Relaxed structures: Pnma Ni2Ge(001) on I4/mcm Ba3SiO5(112)

4 cells of Ni2Ge(001) on 1 of Ba3SiO5(112), with [010] along [11-1]; the film is strained by +1.4% and +0.5% in the plane and −0.6% along its normal. The learned potential PET-MAD placed the film on the substrate, for up to three pairs of terminations. DFT then relaxed up to 6 Å on each side of the interface, with the rest of the substrate held and the rest of the film rigid, and the same atoms of each slab alone.

The interface (30 Ba, 32 Ge, 64 Ni, 50 O and 10 Si atoms), relaxed in r2SCAN+rVV10:
186
Lattice="7.6082 0 0 0 10.2555 0 0 0 48" pbc="T T F"
Ba 6.885 0.659 7.201
O 4.858 2.615 7.397
Ba 4.019 5.112 7.358
Ba 0.96 7.552 8.34
O 6.074 8.958 8.306
O 6.083 6.344 8.454
O 3.689 7.572 8.473
O 1.861 5.057 8.615
O 1.148 0.052 8.659
Si 5.267 7.684 8.906
Si 5.233 2.584 8.976
Ba 1.876 2.54 9.243
O 6.857 2.461 9.16
O 4.534 1.314 9.735
O 4.634 3.926 9.703
O 5.251 7.791 10.55
Ba 3.133 9.604 10.595
Ba 6.911 5.059 10.741
Ba 3.138 5.839 10.813
Ba 6.909 10.253 10.819
O 0.89 7.673 10.982
O 1.75 1.252 11.938
O 1.756 3.869 11.935
Ba 4.349 2.553 12.163
O 7.036 2.576 12.348
O 4.848 0 12.63
Si 1.044 2.564 12.63
O 4.848 5.128 12.63
Si 1.044 7.692 12.63
O 2.656 7.692 12.937
Ba 5.32 7.692 13.147
O 0.318 6.378 13.293
O 0.318 9.005 13.293
O 1.203 2.564 14.264
Ba 2.772 0 14.524
Ba 6.576 0.7 14.524
Ba 6.576 4.428 14.524
Ba 2.772 5.128 14.524
O 4.342 2.564 14.785
O 5.227 6.378 15.755
O 5.227 9.005 15.755
Ba 0.225 7.692 15.901
O 2.888 7.692 16.111
O 0.696 0 16.418
Si 4.5 2.564 16.418
O 0.696 5.128 16.418
Si 4.5 7.692 16.418
O 6.112 2.564 16.726
Ba 1.168 2.564 16.935
O 3.773 1.25 17.081
O 3.773 3.877 17.081
O 4.659 7.692 18.052
Ba 6.228 0 18.312
Ba 6.228 5.128 18.312
Ba 2.424 5.827 18.312
Ba 2.424 9.556 18.312
O 0.19 7.692 18.573
O 1.075 1.25 19.543
O 1.075 3.877 19.543
Ba 3.681 2.564 19.689
O 6.344 2.564 19.899
O 4.221 0.017 20.154
Si 0.348 2.572 20.213
O 4.139 5.086 20.211
Si 0.356 7.687 20.205
O 1.976 7.689 20.465
Ba 4.673 7.732 20.697
O 7.246 6.38 20.87
O 7.246 8.982 20.911
O 0.525 2.612 21.841
Ba 2.048 10.206 21.875
Ba 5.908 4.439 22.007
Ba 2.053 5.293 22.151
Ba 5.927 0.695 22.306
O 3.571 1.871 22.768
O 4.589 6.477 23.151
O 4.464 9.065 23.409
O 2.198 7.723 23.551
Ba 7.205 7.797 23.629
Si 3.783 7.671 23.905
O 0.434 0.112 23.957
O 7.447 5.254 23.96
Si 3.948 2.609 24.164
O 5.574 2.774 24.227
O 3.212 4.054 24.202
Ba 0.659 2.841 24.539
Ba 5.328 5.17 25.408
Ba 2.245 9.805 25.449
O 3.392 1.787 25.498
O 3.958 7.478 25.537
Ni 3.696 2.034 27.345
Ni 3.624 7.235 27.38
Ni 7.47 1.904 27.705
Ni 7.532 7.04 27.702
Ni 3.641 4.643 28.084
Ni 7.525 4.592 28.059
Ni 7.455 9.729 28.055
Ge 1.794 3.206 28.24
Ge 5.588 8.336 28.247
Ni 3.734 9.756 28.177
Ge 5.574 3.269 28.313
Ge 1.777 8.4 28.45
Ni 1.794 0.906 28.881
Ni 5.542 0.967 28.896
Ni 5.573 6.044 28.87
Ni 1.83 6.062 28.886
Ni 3.669 2.687 29.747
Ni 3.722 7.761 29.787
Ni 7.501 2.745 29.886
Ni 7.442 7.869 29.897
Ge 7.467 0.383 30.171
Ge 3.696 5.46 30.217
Ge 7.499 5.507 30.169
Ge 3.676 0.398 30.255
Ni 5.594 4.13 30.847
Ni 1.786 4.139 30.855
Ni 1.78 9.258 30.851
Ni 5.565 9.274 30.859
Ni 1.781 1.561 31.446
Ni 1.784 6.689 31.45
Ni 5.581 6.683 31.442
Ni 5.579 1.568 31.46
Ge 3.68 2.914 32.089
Ge 7.487 2.904 32.149
Ge 3.682 8.032 32.1
Ge 7.484 8.028 32.154
Ni 3.679 0.099 32.542
Ni 7.487 0.114 32.507
Ni 3.683 5.238 32.528
Ni 7.484 5.245 32.507
Ni 1.779 3.505 33.357
Ni 5.583 3.505 33.357
Ni 1.779 8.633 33.357
Ni 5.583 8.633 33.357
Ge 1.779 0.698 33.746
Ge 5.583 0.698 33.746
Ge 1.779 5.826 33.746
Ge 5.583 5.826 33.746
Ni 3.681 2.033 34.396
Ni 7.485 2.033 34.396
Ni 3.681 7.161 34.396
Ni 7.485 7.161 34.396
Ni 3.681 4.596 35.033
Ni 7.486 4.596 35.033
Ni 3.681 9.724 35.033
Ni 7.486 9.724 35.033
Ge 1.779 3.262 35.684
Ge 5.583 3.262 35.684
Ge 1.779 8.39 35.684
Ge 5.583 8.39 35.684
Ni 1.778 0.944 36.05
Ni 5.582 0.944 36.05
Ni 1.778 6.072 36.05
Ni 5.582 6.072 36.05
Ni 3.681 2.679 36.948
Ni 7.485 2.679 36.948
Ni 3.681 7.807 36.948
Ni 7.485 7.807 36.948
Ge 3.682 0.328 37.314
Ge 7.486 0.328 37.314
Ge 3.682 5.455 37.314
Ge 7.486 5.455 37.314
Ni 1.78 4.142 37.949
Ni 5.584 4.142 37.949
Ni 1.78 9.269 37.949
Ni 5.584 9.269 37.949
Ni 1.781 1.555 38.498
Ni 5.585 1.555 38.498
Ni 1.781 6.683 38.498
Ni 5.585 6.683 38.498
Ge 3.682 2.743 39.334
Ge 7.486 2.743 39.334
Ge 3.682 7.871 39.334
Ge 7.486 7.871 39.334
Ni 3.681 0.014 39.654
Ni 7.485 0.014 39.654
Ni 3.681 5.142 39.654
Ni 7.485 5.142 39.654
Ni 1.779 3.487 40.365
Ni 5.583 3.487 40.365
Ni 1.779 8.615 40.365
Ni 5.583 8.615 40.365
Ge 1.78 0.826 40.819
Ge 5.584 0.826 40.819
Ge 1.78 5.954 40.819
Ge 5.584 5.954 40.819

The strained slab of Pnma Ni2Ge(001) alone (32 Ge and 64 Ni atoms), relaxed in r2SCAN+rVV10:
96
Lattice="7.6082 0 0 0 10.2555 0 0 0 26.88" pbc="T T F"
Ni 3.669 1.918 6.884
Ni 7.5 1.918 6.883
Ni 3.696 7.047 6.883
Ni 7.473 7.046 6.884
Ni 3.742 4.621 7.262
Ni 7.426 4.621 7.263
Ni 3.622 9.749 7.265
Ni 7.547 9.749 7.264
Ge 1.78 3.324 7.438
Ge 5.584 8.452 7.441
Ge 5.584 3.2 7.49
Ge 1.78 8.327 7.49
Ni 5.585 0.855 8.044
Ni 1.781 5.982 8.043
Ni 1.78 0.995 8.118
Ni 5.584 6.122 8.118
Ni 3.666 2.787 9.069
Ni 7.502 2.784 9.069
Ni 3.697 7.91 9.07
Ni 7.47 7.913 9.07
Ge 3.682 0.415 9.379
Ge 7.485 0.412 9.38
Ge 3.681 5.538 9.379
Ge 7.487 5.541 9.379
Ni 1.779 4.204 10.077
Ni 5.585 4.199 10.065
Ni 1.78 9.327 10.064
Ni 5.583 9.331 10.075
Ni 1.779 1.63 10.642
Ni 5.584 1.621 10.615
Ni 1.779 6.749 10.615
Ni 5.583 6.757 10.642
Ge 3.684 2.969 11.341
Ge 7.482 2.97 11.341
Ge 3.678 8.097 11.341
Ge 7.488 8.096 11.341
Ni 3.682 0.19 11.716
Ni 7.484 0.189 11.716
Ni 3.68 5.317 11.716
Ni 7.486 5.318 11.716
Ni 1.779 3.586 12.558
Ni 5.583 3.586 12.558
Ni 1.779 8.713 12.558
Ni 5.583 8.713 12.558
Ge 1.779 0.779 12.947
Ge 5.583 0.779 12.947
Ge 1.779 5.907 12.947
Ge 5.583 5.907 12.947
Ni 3.681 2.114 13.597
Ni 7.485 2.114 13.597
Ni 3.681 7.241 13.597
Ni 7.485 7.241 13.597
Ni 3.681 4.677 14.234
Ni 7.486 4.677 14.234
Ni 3.681 9.805 14.234
Ni 7.486 9.805 14.234
Ge 1.779 3.343 14.885
Ge 5.583 3.343 14.885
Ge 1.779 8.47 14.885
Ge 5.583 8.47 14.885
Ni 1.778 1.025 15.251
Ni 5.582 1.025 15.251
Ni 1.778 6.152 15.251
Ni 5.582 6.152 15.251
Ni 3.681 2.759 16.148
Ni 7.485 2.759 16.148
Ni 3.681 7.887 16.148
Ni 7.485 7.887 16.148
Ge 3.681 0.408 16.515
Ge 7.486 0.408 16.515
Ge 3.681 5.536 16.515
Ge 7.486 5.536 16.515
Ni 1.78 4.222 17.15
Ni 5.584 4.222 17.15
Ni 1.78 9.35 17.15
Ni 5.584 9.35 17.15
Ni 1.78 1.636 17.699
Ni 5.585 1.636 17.699
Ni 1.78 6.763 17.699
Ni 5.585 6.763 17.699
Ge 3.682 2.823 18.535
Ge 7.486 2.823 18.535
Ge 3.682 7.951 18.535
Ge 7.486 7.951 18.535
Ni 3.681 0.094 18.855
Ni 7.485 0.094 18.855
Ni 3.681 5.222 18.855
Ni 7.485 5.222 18.855
Ni 1.779 3.568 19.566
Ni 5.583 3.568 19.566
Ni 1.779 8.695 19.566
Ni 5.583 8.695 19.566
Ge 1.78 0.906 20.02
Ge 5.583 0.906 20.02
Ge 1.78 6.034 20.02
Ge 5.583 6.034 20.02

The interface (30 Ba, 32 Ge, 64 Ni, 50 O and 10 Si atoms), relaxed in r2SCAN+rVV10:
186
Lattice="7.6082 0 0 0 10.2555 0 0 0 48" pbc="T T F"
Ba 6.885 0.659 7.152
O 4.858 2.615 7.348
Ba 4.019 5.112 7.309
Ba 0.96 7.552 8.291
O 6.074 8.958 8.257
O 6.083 6.344 8.405
O 3.689 7.572 8.425
O 1.148 0.052 8.611
O 1.861 5.057 8.566
Si 5.233 2.584 8.927
Si 5.267 7.684 8.857
O 6.857 2.461 9.111
Ba 1.876 2.54 9.194
O 4.534 1.314 9.686
O 4.634 3.926 9.655
O 5.251 7.791 10.501
Ba 3.133 9.604 10.547
Ba 6.911 5.059 10.693
Ba 3.138 5.839 10.764
Ba 6.909 10.253 10.77
O 0.89 7.673 10.933
O 1.75 1.252 11.89
O 1.756 3.869 11.886
Ba 4.349 2.553 12.114
O 7.036 2.576 12.3
O 4.848 0 12.581
Si 1.044 2.564 12.581
O 4.848 5.128 12.581
Si 1.044 7.692 12.581
O 2.656 7.692 12.889
Ba 5.32 7.692 13.098
O 0.318 6.378 13.244
O 0.318 9.005 13.244
O 1.203 2.564 14.215
Ba 2.772 0 14.475
Ba 6.576 0.7 14.475
Ba 6.576 4.428 14.475
Ba 2.772 5.128 14.475
O 4.342 2.564 14.736
O 5.227 6.378 15.706
O 5.227 9.005 15.706
Ba 0.225 7.692 15.853
O 2.888 7.692 16.062
O 0.696 0 16.369
Si 4.5 2.564 16.369
O 0.696 5.128 16.369
Si 4.5 7.692 16.369
O 6.112 2.564 16.677
Ba 1.168 2.564 16.886
O 3.773 1.25 17.032
O 3.773 3.877 17.032
O 4.659 7.692 18.003
Ba 6.228 0 18.264
Ba 6.228 5.128 18.264
Ba 2.424 5.827 18.264
Ba 2.424 9.556 18.264
O 0.19 7.692 18.524
O 1.075 1.25 19.494
O 1.075 3.877 19.494
Ba 3.681 2.564 19.641
O 6.344 2.564 19.85
O 4.205 0.018 20.081
O 4.143 5.12 20.116
Si 0.345 2.563 20.166
Si 0.358 7.696 20.174
O 1.969 7.689 20.477
Ba 4.672 7.702 20.601
O 7.25 6.383 20.855
O 7.247 9.002 20.858
O 0.492 2.585 21.81
Ba 2.051 0.04 21.982
Ba 5.854 4.395 21.953
Ba 2.05 5.144 22.067
Ba 5.874 0.67 22.2
O 3.693 2.495 22.181
O 4.351 8.975 22.912
O 4.34 6.357 23.077
Ba 7.13 7.687 23.595
Si 3.683 2.535 23.825
Si 3.789 7.728 23.77
O 2.177 7.756 23.904
O 7.162 5.13 24.099
O 0.171 10.19 24.072
O 5.268 2.644 24.232
O 2.878 3.875 24.316
O 2.872 1.248 24.371
Ba 0.42 2.696 24.58
O 4.552 7.811 25.239
Ba 4.961 5.015 25.358
Ba 1.948 9.675 25.697
Ni 4.769 7.943 27.033
Ni 6.56 9.641 27.815
Ge 6.645 2.048 27.935
Ni 2.765 4.537 27.852
Ni 6.832 4.452 27.873
Ge 6.775 7.196 27.925
Ge 2.874 2.193 28.003
Ge 2.873 7.004 27.968
Ni 0.952 0.85 28.82
Ni 4.741 0.855 28.821
Ni 0.954 5.927 28.844
Ni 4.849 5.93 28.842
Ni 4.777 3.352 29.131
Ni 1.003 3.315 29.242
Ni 0.977 8.453 29.208
Ni 4.805 8.511 29.373
Ge 2.863 9.786 29.719
Ge 6.707 9.85 30.036
Ge 6.684 4.635 30.088
Ge 2.898 4.658 30.07
Ni 2.883 7.046 30.346
Ni 2.886 1.868 30.368
Ni 6.67 1.978 30.365
Ni 6.698 7.014 30.359
Ni 1.046 0.135 31.213
Ni 4.729 0.158 31.214
Ni 0.991 5.316 31.26
Ni 4.783 5.292 31.26
Ge 0.987 2.481 31.585
Ge 4.77 2.503 31.58
Ge 4.788 7.628 31.601
Ge 0.986 7.668 31.563
Ni 2.892 8.948 32.229
Ni 2.879 3.791 32.288
Ni 6.69 3.791 32.3
Ni 6.685 8.948 32.253
Ni 2.883 1.243 32.9
Ni 6.688 1.248 32.886
Ni 2.882 6.388 32.896
Ni 6.688 6.385 32.899
Ge 0.98 5.06 33.543
Ge 4.785 5.06 33.543
Ge 0.98 10.188 33.543
Ge 4.785 10.188 33.543
Ni 0.981 2.739 33.933
Ni 4.785 2.739 33.933
Ni 0.981 7.867 33.933
Ni 4.785 7.867 33.933
Ni 2.882 4.444 34.78
Ni 6.686 4.444 34.78
Ni 2.882 9.572 34.78
Ni 6.686 9.572 34.78
Ge 2.882 2.123 35.169
Ge 6.687 2.123 35.169
Ge 2.882 7.251 35.169
Ge 6.687 7.251 35.169
Ni 0.98 0.788 35.818
Ni 4.784 0.788 35.818
Ni 0.98 5.916 35.818
Ni 4.784 5.916 35.818
Ni 0.982 3.374 36.399
Ni 4.786 3.374 36.399
Ni 0.982 8.502 36.399
Ni 4.786 8.502 36.399
Ge 2.884 4.658 37.145
Ge 6.688 4.658 37.145
Ge 2.884 9.786 37.145
Ge 6.688 9.786 37.145
Ni 2.884 1.872 37.465
Ni 6.688 1.872 37.465
Ni 2.884 7 37.465
Ni 6.688 7 37.465
Ni 0.981 0.136 38.359
Ni 4.785 0.136 38.359
Ni 0.981 5.264 38.359
Ni 4.785 5.264 38.359
Ge 0.981 2.539 38.649
Ge 4.785 2.539 38.649
Ge 0.981 7.667 38.649
Ge 4.785 7.667 38.649
Ni 2.884 3.851 39.559
Ni 6.688 3.851 39.559
Ni 2.884 8.979 39.559
Ni 6.688 8.979 39.559
Ni 2.884 1.248 39.899
Ni 6.688 1.248 39.899
Ni 2.884 6.376 39.899
Ni 6.688 6.376 39.899
Ge 0.983 0 40.75
Ge 4.787 0 40.75
Ge 0.983 5.128 40.75
Ge 4.787 5.128 40.75
Ni 0.984 2.678 40.859
Ni 4.788 2.678 40.859
Ni 0.984 7.806 40.859
Ni 4.788 7.806 40.859

The strained slab of Pnma Ni2Ge(001) alone (32 Ge and 64 Ni atoms), relaxed in r2SCAN+rVV10:
96
Lattice="7.6082 0 0 0 10.2555 0 0 0 26.88" pbc="T T F"
Ni 2.881 4.42 6.93
Ni 6.684 4.425 6.93
Ni 6.685 9.548 6.93
Ni 2.88 9.552 6.93
Ge 2.88 1.984 7.054
Ge 6.684 1.986 7.054
Ge 2.88 7.114 7.054
Ge 6.684 7.111 7.054
Ni 0.977 0.714 7.88
Ni 4.783 0.715 7.88
Ni 0.979 5.842 7.88
Ni 4.781 5.842 7.881
Ni 0.978 3.237 8.227
Ni 4.782 3.239 8.228
Ni 0.977 8.366 8.227
Ni 4.782 8.366 8.229
Ge 2.876 4.576 9.141
Ge 6.686 4.574 9.142
Ge 2.881 9.702 9.142
Ge 6.681 9.704 9.141
Ni 2.88 1.854 9.45
Ni 6.683 1.855 9.451
Ni 2.879 6.983 9.451
Ni 6.684 6.981 9.45
Ni 0.977 0.123 10.319
Ni 4.781 0.134 10.32
Ni 4.782 5.249 10.318
Ni 0.977 5.262 10.32
Ge 0.978 2.466 10.66
Ge 4.781 2.475 10.659
Ge 0.977 7.603 10.659
Ge 4.782 7.592 10.66
Ni 2.877 3.754 11.368
Ni 6.687 3.753 11.369
Ni 2.883 8.881 11.369
Ni 6.681 8.881 11.368
Ni 2.879 1.205 11.975
Ni 6.683 1.205 11.975
Ni 2.88 6.332 11.975
Ni 6.683 6.333 11.975
Ge 0.977 5.014 12.631
Ge 4.781 5.014 12.631
Ge 0.977 10.142 12.631
Ge 4.781 10.142 12.631
Ni 0.978 2.693 13.021
Ni 4.782 2.693 13.021
Ni 0.978 7.821 13.021
Ni 4.782 7.821 13.021
Ni 2.879 4.398 13.868
Ni 6.683 4.398 13.868
Ni 2.879 9.526 13.868
Ni 6.683 9.526 13.868
Ge 2.879 2.077 14.257
Ge 6.683 2.077 14.257
Ge 2.879 7.205 14.257
Ge 6.683 7.205 14.257
Ni 0.976 0.742 14.906
Ni 4.78 0.742 14.906
Ni 0.976 5.87 14.906
Ni 4.78 5.87 14.906
Ni 0.979 3.328 15.487
Ni 4.783 3.328 15.487
Ni 0.979 8.456 15.487
Ni 4.783 8.456 15.487
Ge 2.881 4.612 16.233
Ge 6.685 4.612 16.233
Ge 2.881 9.74 16.233
Ge 6.685 9.74 16.233
Ni 2.88 1.826 16.552
Ni 6.684 1.826 16.552
Ni 2.88 6.954 16.552
Ni 6.684 6.954 16.552
Ni 0.978 0.09 17.447
Ni 4.782 0.09 17.447
Ni 0.978 5.218 17.447
Ni 4.782 5.218 17.447
Ge 0.978 2.493 17.737
Ge 4.782 2.493 17.737
Ge 0.978 7.621 17.737
Ge 4.782 7.621 17.737
Ni 2.88 3.805 18.647
Ni 6.684 3.805 18.647
Ni 2.88 8.933 18.647
Ni 6.684 8.933 18.647
Ni 2.88 1.203 18.986
Ni 6.685 1.203 18.986
Ni 2.88 6.33 18.986
Ni 6.685 6.33 18.986
Ge 0.98 5.082 19.838
Ge 4.784 5.082 19.838
Ge 0.98 10.21 19.838
Ge 4.784 10.21 19.838
Ni 0.98 2.632 19.947
Ni 4.784 2.632 19.947
Ni 0.98 7.76 19.947
Ni 4.784 7.76 19.947

The interface (30 Ba, 32 Ge, 64 Ni, 50 O and 10 Si atoms), relaxed in r2SCAN+rVV10:
186
Lattice="7.6082 0 0 0 10.2555 0 0 0 48" pbc="T T F"
Ba 6.885 0.659 7.167
Ba 4.019 5.112 7.324
O 4.858 2.615 7.363
Ba 0.96 7.552 8.306
O 6.074 8.958 8.272
O 6.083 6.344 8.421
O 3.689 7.572 8.44
O 1.148 0.052 8.626
O 1.861 5.057 8.582
Si 5.233 2.584 8.942
Si 5.267 7.684 8.873
O 6.857 2.461 9.127
Ba 1.876 2.54 9.209
O 4.534 1.314 9.701
O 4.634 3.926 9.67
O 5.251 7.791 10.516
Ba 3.133 9.604 10.562
Ba 6.911 5.059 10.708
Ba 3.138 5.839 10.779
Ba 6.909 10.253 10.785
O 0.89 7.673 10.948
O 1.75 1.252 11.905
O 1.756 3.869 11.901
Ba 4.349 2.553 12.129
O 7.036 2.576 12.315
O 4.848 0 12.597
Si 1.044 2.564 12.597
O 4.848 5.128 12.597
Si 1.044 7.692 12.597
O 2.656 7.692 12.904
Ba 5.32 7.692 13.114
O 0.318 6.378 13.26
O 0.318 9.005 13.26
O 1.203 2.564 14.23
Ba 2.772 0 14.491
Ba 6.576 0.7 14.491
Ba 6.576 4.428 14.491
Ba 2.772 5.128 14.491
O 4.342 2.564 14.751
O 5.227 6.378 15.722
O 5.227 9.005 15.722
Ba 0.225 7.692 15.868
O 2.888 7.692 16.077
O 0.696 0 16.385
Si 4.5 2.564 16.385
O 0.696 5.128 16.385
Si 4.5 7.692 16.385
O 6.112 2.564 16.692
Ba 1.168 2.564 16.902
O 3.773 1.25 17.048
O 3.773 3.877 17.048
O 4.659 7.692 18.018
Ba 6.228 0 18.279
Ba 6.228 5.128 18.279
Ba 2.424 5.827 18.279
Ba 2.424 9.556 18.279
O 0.19 7.692 18.539
O 1.075 1.25 19.51
O 1.075 3.877 19.51
Ba 3.681 2.564 19.656
O 6.344 2.564 19.866
Si 0.346 2.563 20.173
O 4.13 5.163 20.168
Si 0.342 7.702 20.181
O 4.184 10.23 20.165
O 1.953 7.701 20.493
Ba 4.63 7.719 20.699
O 7.224 6.396 20.858
O 7.223 9.004 20.861
O 0.506 2.574 21.81
Ba 5.856 4.392 21.933
Ba 2.06 0.045 21.972
Ba 2.051 5.195 22.113
O 3.742 2.482 22.169
Ba 5.869 0.643 22.256
O 4.435 6.373 23.342
O 4.481 8.952 23.382
Ba 7.129 7.681 23.533
Si 3.745 2.56 23.808
O 2.124 7.749 23.758
O 7.308 5.132 23.956
Si 3.715 7.672 23.995
O 0.207 10.213 23.963
O 5.336 2.621 24.212
O 2.996 3.925 24.28
O 2.898 1.298 24.359
Ba 0.53 2.738 24.458
Ba 5.204 4.923 25.377
Ba 1.865 9.75 25.612
O 3.927 7.627 25.716
Ge 3.591 7.149 27.45
Ge 7.336 7.32 27.511
Ge 3.514 2.535 27.629
Ge 7.274 2.531 27.695
Ni 3.526 4.933 28.149
Ni 7.339 4.989 28.104
Ni 7.323 0.236 28.233
Ni 3.52 0.282 28.262
Ni 1.648 6.685 28.709
Ni 5.455 6.65 28.773
Ni 5.407 1.725 28.917
Ni 1.607 1.76 28.891
Ge 5.43 9.539 29.089
Ge 1.605 4.349 29.217
Ge 5.448 4.329 29.221
Ge 1.618 9.605 29.187
Ni 3.531 8.256 29.606
Ni 7.339 8.271 29.751
Ni 3.519 3.143 30.013
Ni 7.331 3.121 30.029
Ni 3.538 5.74 30.547
Ni 7.334 5.746 30.509
Ni 7.35 0.598 30.647
Ni 3.51 0.607 30.655
Ge 1.633 7.049 31.071
Ge 5.431 7.063 31.108
Ge 5.43 1.923 31.232
Ge 1.625 1.953 31.23
Ni 1.629 9.35 31.539
Ni 5.428 9.378 31.497
Ni 1.622 4.316 31.562
Ni 5.437 4.293 31.562
Ni 3.524 7.628 32.375
Ni 7.342 7.614 32.385
Ni 3.529 2.547 32.47
Ni 7.33 2.553 32.477
Ge 3.531 4.869 32.805
Ge 7.332 4.885 32.794
Ge 3.533 9.929 32.829
Ge 7.327 9.923 32.823
Ni 1.627 1.046 33.462
Ni 5.431 1.046 33.462
Ni 1.627 6.174 33.462
Ni 5.431 6.174 33.462
Ni 1.626 3.61 34.096
Ni 5.43 3.61 34.096
Ni 1.626 8.737 34.096
Ni 5.43 8.737 34.096
Ge 3.528 2.275 34.747
Ge 7.332 2.275 34.747
Ge 3.528 7.403 34.747
Ge 7.332 7.403 34.747
Ni 3.529 5.082 35.136
Ni 7.333 5.082 35.136
Ni 3.529 10.21 35.136
Ni 7.333 10.21 35.136
Ni 1.626 1.659 35.983
Ni 5.43 1.659 35.983
Ni 1.626 6.787 35.983
Ni 5.43 6.787 35.983
Ge 1.626 4.454 36.36
Ge 5.43 4.454 36.36
Ge 1.626 9.582 36.36
Ge 5.43 9.582 36.36
Ni 3.527 3.107 37.055
Ni 7.331 3.107 37.055
Ni 3.527 8.235 37.055
Ni 7.331 8.235 37.055
Ni 3.529 0.527 37.657
Ni 7.333 0.527 37.657
Ni 3.529 5.655 37.657
Ni 7.333 5.655 37.657
Ge 1.626 1.881 38.301
Ge 5.43 1.881 38.301
Ge 1.626 7.008 38.301
Ge 5.43 7.008 38.301
Ni 1.627 4.201 38.634
Ni 5.431 4.201 38.634
Ni 1.627 9.329 38.634
Ni 5.431 9.329 38.634
Ni 3.529 2.405 39.606
Ni 7.333 2.405 39.606
Ni 3.529 7.532 39.606
Ni 7.333 7.532 39.606
Ge 3.53 4.733 40.233
Ge 7.334 4.733 40.233
Ge 3.53 9.861 40.233
Ge 7.334 9.861 40.233
Ni 1.627 0.939 40.396
Ni 5.431 0.939 40.396
Ni 1.627 6.067 40.396
Ni 5.431 6.067 40.396
Ni 1.626 3.379 40.835
Ni 5.43 3.379 40.835
Ni 1.626 8.506 40.835
Ni 5.43 8.506 40.835

The strained slab of Pnma Ni2Ge(001) alone (32 Ge and 64 Ni atoms), relaxed in r2SCAN+rVV10:
96
Lattice="7.6082 0 0 0 10.2555 0 0 0 26.88" pbc="T T F"
Ge 3.525 2.523 6.835
Ge 7.329 2.523 6.835
Ge 3.525 7.331 6.827
Ge 7.33 7.331 6.827
Ni 3.526 4.984 7.286
Ni 7.329 4.984 7.286
Ni 3.525 0.211 7.39
Ni 7.329 0.211 7.39
Ni 1.623 6.685 8.04
Ni 5.427 6.687 8.039
Ni 1.623 1.731 8.077
Ni 5.427 1.731 8.077
Ge 1.623 9.572 8.336
Ge 5.427 9.57 8.333
Ge 1.623 4.352 8.387
Ge 5.427 4.355 8.389
Ni 3.525 8.307 9.031
Ni 7.329 8.307 9.031
Ni 3.526 3.137 9.194
Ni 7.329 3.137 9.194
Ni 3.527 5.745 9.72
Ni 7.327 5.745 9.719
Ni 3.522 0.611 9.808
Ni 7.332 0.611 9.808
Ge 1.623 7.057 10.345
Ge 5.427 7.063 10.344
Ge 1.623 1.939 10.41
Ge 5.427 1.933 10.409
Ni 1.623 4.305 10.746
Ni 5.427 4.299 10.747
Ni 1.623 9.389 10.722
Ni 5.427 9.396 10.72
Ni 3.525 7.642 11.608
Ni 7.329 7.641 11.608
Ni 3.525 2.549 11.659
Ni 7.328 2.549 11.659
Ge 3.525 4.875 11.992
Ge 7.328 4.875 11.992
Ge 3.524 9.955 12.012
Ge 7.329 9.954 12.012
Ni 1.623 1.057 12.659
Ni 5.427 1.057 12.659
Ni 1.623 6.185 12.659
Ni 5.427 6.185 12.659
Ni 1.622 3.621 13.294
Ni 5.426 3.621 13.294
Ni 1.622 8.748 13.294
Ni 5.426 8.748 13.294
Ge 3.524 2.286 13.944
Ge 7.328 2.286 13.944
Ge 3.524 7.414 13.944
Ge 7.328 7.414 13.944
Ni 3.524 5.093 14.334
Ni 7.329 5.093 14.334
Ni 3.524 10.221 14.334
Ni 7.329 10.221 14.334
Ni 1.621 1.67 15.181
Ni 5.425 1.67 15.181
Ni 1.621 6.798 15.181
Ni 5.425 6.798 15.181
Ge 1.622 4.465 15.558
Ge 5.426 4.465 15.558
Ge 1.622 9.592 15.558
Ge 5.426 9.592 15.558
Ni 3.522 3.118 16.253
Ni 7.327 3.118 16.253
Ni 3.522 8.245 16.253
Ni 7.327 8.245 16.253
Ni 3.524 0.538 16.855
Ni 7.329 0.538 16.855
Ni 3.524 5.666 16.855
Ni 7.329 5.666 16.855
Ge 1.622 1.892 17.499
Ge 5.426 1.892 17.499
Ge 1.622 7.019 17.499
Ge 5.426 7.019 17.499
Ni 1.622 4.212 17.832
Ni 5.426 4.212 17.832
Ni 1.622 9.339 17.832
Ni 5.426 9.339 17.832
Ni 3.524 2.416 18.804
Ni 7.329 2.416 18.804
Ni 3.524 7.543 18.804
Ni 7.329 7.543 18.804
Ge 3.525 4.744 19.43
Ge 7.329 4.744 19.43
Ge 3.525 9.871 19.43
Ge 7.329 9.871 19.43
Ni 1.623 0.95 19.594
Ni 5.427 0.95 19.594
Ni 1.623 6.078 19.594
Ni 5.427 6.078 19.594
Ni 1.622 3.389 20.032
Ni 5.426 3.389 20.032
Ni 1.622 8.517 20.032
Ni 5.426 8.517 20.032
